Relaxed structures: Fm-3m Li2O(111) on 4H SiC(0001)A

4 cells of Li2O(111) on 4 of SiC(0001)A, with [01-1] along [11-20]; the film is strained by −4.8% and −4.8% in the plane and +2.6% along its normal. The learned potential PET-MAD placed the film on the substrate, for up to three pairs of terminations. DFT then relaxed up to 6 Å on each side of the interface, with the rest of the substrate held and the rest of the film rigid, and the same atoms of each slab alone.

The interface (40 C, 56 Li, 28 O and 40 Si atoms), relaxed in r2SCAN+rVV10:
164
Lattice="6.1479 0 0 -3.074 5.3243 0 0 0 56" pbc="T T F"
Si 3.072 1.773 6.626
C 3.071 3.441 7.549
C 1.629 0.942 7.554
C 4.512 0.941 7.552
C -0.004 3.549 7.687
Si 3.071 5.324 7.898
Si -1.455 2.71 8.246
Si 1.448 2.712 8.245
Si -0.003 5.225 8.246
C 3.073 5.324 9.953
C 3.073 0.009 10.125
C 1.545 2.656 10.124
C 4.6 2.656 10.123
Si -0.001 1.761 10.69
Si 3.073 1.773 10.724
Si -1.55 4.443 10.691
Si 1.548 4.443 10.691
C 0 1.775 12.593
C 3.074 1.775 12.593
C -1.537 4.437 12.593
C 1.537 4.437 12.593
Si 0 0 13.216
Si 3.074 0 13.216
Si -1.537 2.662 13.216
Si 1.537 2.662 13.216
C 0 0 15.102
C 3.074 0 15.102
C -1.537 2.662 15.102
C 1.537 2.662 15.102
Si 1.537 0.887 15.733
Si 4.611 0.887 15.733
Si 0 3.549 15.733
Si 3.074 3.549 15.733
C 1.537 0.887 17.625
C 4.611 0.887 17.625
C 0 3.549 17.625
C 3.074 3.549 17.625
Si 0 0 18.248
Si 3.074 0 18.248
Si -1.537 2.662 18.248
Si 1.537 2.662 18.248
C 0 0 20.133
C 3.074 0 20.133
C -1.537 2.662 20.133
C 1.537 2.662 20.133
Si 0 1.775 20.764
Si 3.074 1.775 20.764
Si -1.537 4.437 20.764
Si 1.537 4.437 20.764
C 0 1.775 22.656
C 3.074 1.775 22.656
C -1.537 4.437 22.656
C 1.537 4.437 22.656
Si 0 0 23.279
Si 3.074 0 23.279
Si -1.537 2.662 23.279
Si 1.537 2.662 23.279
C 0 0 25.165
C 3.074 0 25.165
C -1.537 2.662 25.165
C 1.537 2.662 25.165
Si 1.537 0.887 25.806
Si 4.611 0.884 25.794
Si 0.003 3.551 25.794
Si 3.071 3.551 25.794
C 1.537 0.887 27.68
C 4.611 0.884 27.69
C 0.003 3.551 27.69
C 3.071 3.551 27.689
Si -1.537 2.662 28.258
Si 1.537 2.671 28.338
Si 0.008 5.32 28.339
Si 3.066 5.32 28.338
C 0.014 0.008 30.206
C 3.06 0.009 30.207
C 1.538 2.645 30.206
C -1.537 2.662 30.196
Si 0.05 1.746 30.629
Si 3.023 1.744 30.628
Si -1.536 4.497 30.628
Li 4.614 0.332 31.532
Li 0.488 3.829 31.524
Li 2.616 3.815 31.56
Li 1.536 0.888 32.151
O 0.019 1.762 32.463
O 3.051 1.767 32.464
O -1.543 4.46 32.464
Li -1.536 2.662 32.803
O 1.536 4.437 32.87
Li 1.528 2.725 33.313
Li 0.052 5.292 33.308
Li 3.016 5.298 33.315
Li -0.056 1.806 34.613
Li 3.123 1.806 34.606
Li -1.541 4.378 34.608
Li 1.534 4.438 34.702
O 0.011 0.01 35.295
O 3.055 0.009 35.293
O 1.533 2.646 35.295
O 4.607 2.663 35.319
Li 1.534 0.888 35.971
Li 4.606 0.894 36
Li -0.009 3.549 36
Li 3.075 3.547 36
Li 3.07 0.001 37.328
Li 6.144 0.001 37.328
Li 1.533 2.663 37.328
Li 4.607 2.663 37.328
O 1.533 0.888 38.01
O 4.607 0.888 38.01
O -0.004 3.55 38.01
O 3.07 3.55 38.01
Li -0.004 1.776 38.693
Li 3.07 1.776 38.693
Li -1.541 4.438 38.693
Li 1.533 4.438 38.693
Li 1.533 0.889 40.031
Li 4.607 0.889 40.031
Li -0.004 3.551 40.031
Li 3.07 3.551 40.031
O -0.004 1.776 40.714
O 3.07 1.776 40.714
O -1.541 4.438 40.714
O 1.533 4.438 40.714
Li 3.07 0.001 41.397
Li 6.144 0.001 41.397
Li 1.533 2.663 41.397
Li 4.607 2.663 41.397
Li -0.004 1.776 42.735
Li 3.07 1.776 42.735
Li -1.541 4.438 42.735
Li 1.533 4.438 42.735
O 3.07 0.001 43.417
O 6.144 0.001 43.417
O 1.533 2.663 43.417
O 4.607 2.663 43.417
Li 1.533 0.889 44.1
Li 4.607 0.889 44.1
Li -0.004 3.551 44.1
Li 3.07 3.551 44.1
Li 3.072 0.001 45.419
Li 6.146 0.001 45.419
Li 1.535 2.663 45.419
Li 4.609 2.663 45.419
O 1.536 0.891 46.084
O 4.611 0.891 46.084
O -0.001 3.553 46.084
O 3.073 3.553 46.084
Li -0.001 1.776 46.769
Li 3.073 1.776 46.769
Li -1.538 4.438 46.769
Li 1.536 4.438 46.769
Li 1.536 0.89 48.097
Li 4.61 0.89 48.097
Li -0.001 3.552 48.097
Li 3.073 3.552 48.097
O -0.001 1.778 48.776
O 3.073 1.778 48.776
O -1.538 4.44 48.776
O 1.536 4.44 48.776
Li 0 0.002 49.444
Li 3.074 0.002 49.444
Li -1.537 2.664 49.444
Li 1.537 2.664 49.444

The strained slab of Fm-3m Li2O(111) alone (56 Li and 28 O atoms), relaxed in r2SCAN+rVV10:
84
Lattice="6.1479 0 0 -3.074 5.3243 0 0 0 30.72" pbc="T T F"
Li 1.532 0.888 6.595
Li 4.606 0.888 6.595
Li -0.005 3.55 6.595
Li 3.069 3.55 6.595
O -0.005 1.776 7.26
O 3.069 1.776 7.26
O -1.542 4.438 7.26
O 1.532 4.438 7.26
Li 3.069 0.001 7.945
Li 6.143 0.001 7.945
Li 1.532 2.663 7.945
Li 4.606 2.663 7.945
Li -0.005 1.776 9.282
Li 3.069 1.776 9.282
Li -1.542 4.438 9.282
Li 1.532 4.438 9.282
O 3.069 0.002 9.962
O 6.143 0.002 9.962
O 1.532 2.664 9.962
O 4.606 2.664 9.962
Li 1.531 0.889 10.645
Li 4.605 0.889 10.645
Li -0.006 3.551 10.645
Li 3.068 3.551 10.645
Li 3.068 0.003 11.973
Li 6.142 0.003 11.973
Li 1.531 2.665 11.973
Li 4.605 2.665 11.973
O 1.531 0.889 12.656
O 4.605 0.889 12.656
O -0.006 3.552 12.656
O 3.068 3.552 12.656
Li -0.006 1.777 13.339
Li 3.068 1.777 13.339
Li -1.543 4.44 13.339
Li 1.531 4.44 13.339
Li 1.531 0.89 14.677
Li 4.605 0.89 14.677
Li -0.006 3.552 14.677
Li 3.068 3.552 14.677
O -0.006 1.777 15.359
O 3.068 1.777 15.359
O -1.543 4.439 15.359
O 1.531 4.439 15.359
Li 3.068 0.003 16.042
Li 6.142 0.003 16.042
Li 1.531 2.665 16.042
Li 4.605 2.665 16.042
Li -0.006 1.777 17.38
Li 3.068 1.777 17.38
Li -1.543 4.439 17.38
Li 1.531 4.439 17.38
O 3.068 0.002 18.062
O 6.142 0.002 18.062
O 1.531 2.664 18.062
O 4.605 2.664 18.062
Li 1.531 0.89 18.746
Li 4.605 0.89 18.746
Li -0.006 3.552 18.746
Li 3.068 3.552 18.746
Li 3.07 0.002 20.064
Li 6.144 0.002 20.064
Li 1.533 2.664 20.064
Li 4.607 2.664 20.064
O 1.535 0.892 20.73
O 4.609 0.892 20.73
O -0.002 3.555 20.73
O 3.071 3.555 20.73
Li -0.003 1.777 21.415
Li 3.071 1.777 21.415
Li -1.54 4.439 21.415
Li 1.534 4.439 21.415
Li 1.534 0.891 22.742
Li 4.608 0.891 22.742
Li -0.003 3.554 22.742
Li 3.071 3.554 22.742
O -0.003 1.779 23.422
O 3.071 1.779 23.422
O -1.54 4.441 23.422
O 1.534 4.441 23.422
Li -0.002 0.003 24.089
Li 3.072 0.003 24.089
Li -1.539 2.665 24.089
Li 1.535 2.665 24.089

The interface (40 C, 56 Li, 28 O and 40 Si atoms), relaxed in r2SCAN+rVV10:
164
Lattice="6.1479 0 0 -3.074 5.3243 0 0 0 57.6" pbc="T T F"
C 0.018 0.01 7.199
C 3.049 0.013 7.204
C 1.536 2.64 7.207
Si 1.532 0.888 7.636
Si 4.608 0.702 7.708
Si 0.149 3.639 7.705
Si 2.921 3.638 7.704
C 1.536 0.887 9.623
C 4.61 0.903 9.617
C -0.016 3.542 9.617
C 3.088 3.54 9.617
Si 0.014 0.008 10.201
Si 3.058 0.009 10.203
Si 1.536 2.645 10.202
Si 4.611 2.661 10.211
C 0 0 12.101
C 3.074 0 12.101
C -1.537 2.662 12.101
C 1.537 2.662 12.101
Si 0 1.775 12.732
Si 3.074 1.775 12.732
Si -1.537 4.437 12.732
Si 1.537 4.437 12.732
C 0 1.775 14.624
C 3.074 1.775 14.624
C -1.537 4.437 14.624
C 1.537 4.437 14.624
Si 0 0 15.247
Si 3.074 0 15.247
Si -1.537 2.662 15.247
Si 1.537 2.662 15.247
C 0 0 17.133
C 3.074 0 17.133
C -1.537 2.662 17.133
C 1.537 2.662 17.133
Si 1.537 0.887 17.763
Si 4.611 0.887 17.763
Si 0 3.549 17.763
Si 3.074 3.549 17.763
C 1.537 0.887 19.655
C 4.611 0.887 19.655
C 0 3.549 19.655
C 3.074 3.549 19.655
Si 0 0 20.278
Si 3.074 0 20.278
Si -1.537 2.662 20.278
Si 1.537 2.662 20.278
C 0 0 22.164
C 3.074 0 22.164
C -1.537 2.662 22.164
C 1.537 2.662 22.164
Si 0 1.775 22.795
Si 3.074 1.775 22.795
Si -1.537 4.437 22.795
Si 1.537 4.437 22.795
C 0 1.775 24.687
C 3.074 1.775 24.687
C -1.537 4.437 24.687
C 1.537 4.437 24.687
Si 0 0 25.31
Si 3.074 0 25.31
Si -1.537 2.662 25.31
Si 1.537 2.662 25.31
C 0 0 27.165
C -1.528 2.668 27.211
C 1.527 2.668 27.211
C -0.001 5.313 27.211
Si 1.524 0.881 27.809
Si 4.622 0.881 27.809
Si 3.073 3.564 27.809
Si -0.001 3.55 27.879
C 1.521 0.879 29.657
C 4.625 0.879 29.657
C 3.073 3.568 29.657
C -0.001 3.55 30.115
Si -0.001 0.001 30.429
Si 3.073 0.158 30.401
Si 1.672 2.584 30.401
Si 4.474 2.584 30.401
C 3.073 1.776 31.813
Li 1.279 0.742 32.742
Li 4.864 0.742 32.742
Li 3.072 3.846 32.742
Li -0.002 3.551 32.855
O 3.072 1.776 33.221
O -0.002 1.775 33.714
O -1.541 4.44 33.714
O 1.537 4.44 33.714
Li 3.072 0.007 34.228
Li 1.539 2.662 34.228
Li 4.605 2.662 34.228
Li 6.146 0.002 34.423
Li -0.003 1.802 35.664
Li -1.518 4.426 35.664
Li 1.512 4.426 35.664
Li 3.071 1.777 35.874
O 3.071 0.015 36.37
O 6.145 0.002 36.392
O 1.546 2.658 36.37
O 4.597 2.658 36.37
Li -0.003 3.552 37.049
Li 1.504 0.872 37.063
Li 4.638 0.872 37.063
Li 3.071 3.586 37.063
Li 3.071 0.002 38.402
Li 6.145 0.002 38.402
Li 1.534 2.664 38.402
Li 4.608 2.664 38.402
O 1.534 0.889 39.085
O 4.608 0.889 39.085
O -0.003 3.551 39.085
O 3.071 3.551 39.085
Li -0.003 1.777 39.768
Li 3.071 1.777 39.768
Li -1.54 4.439 39.768
Li 1.534 4.439 39.768
Li 1.534 0.89 41.106
Li 4.608 0.89 41.106
Li -0.003 3.552 41.106
Li 3.071 3.552 41.106
O -0.003 1.777 41.788
O 3.071 1.777 41.788
O -1.54 4.439 41.788
O 1.534 4.439 41.788
Li 3.071 0.003 42.471
Li 6.145 0.003 42.471
Li 1.534 2.665 42.471
Li 4.608 2.665 42.471
Li -0.003 1.777 43.809
Li 3.071 1.777 43.809
Li -1.54 4.439 43.809
Li 1.534 4.439 43.809
O 3.071 0.002 44.492
O 6.145 0.002 44.492
O 1.534 2.664 44.492
O 4.608 2.664 44.492
Li 1.534 0.89 45.175
Li 4.608 0.89 45.175
Li -0.003 3.552 45.175
Li 3.071 3.552 45.175
Li -0.001 0.002 46.493
Li 3.073 0.002 46.493
Li -1.538 2.664 46.493
Li 1.536 2.664 46.493
O 1.538 0.892 47.159
O 4.612 0.892 47.159
O 0.001 3.554 47.159
O 3.075 3.554 47.159
Li 0 1.777 47.844
Li 3.074 1.777 47.844
Li -1.537 4.439 47.844
Li 1.537 4.439 47.844
Li 1.537 0.891 49.171
Li 4.612 0.891 49.171
Li 0.001 3.553 49.171
Li 3.075 3.553 49.171
O 0 1.779 49.851
O 3.074 1.779 49.851
O -1.537 4.441 49.851
O 1.537 4.441 49.851
Li 0.001 0.003 50.518
Li 3.075 0.003 50.518
Li -1.536 2.665 50.518
Li 1.538 2.665 50.518
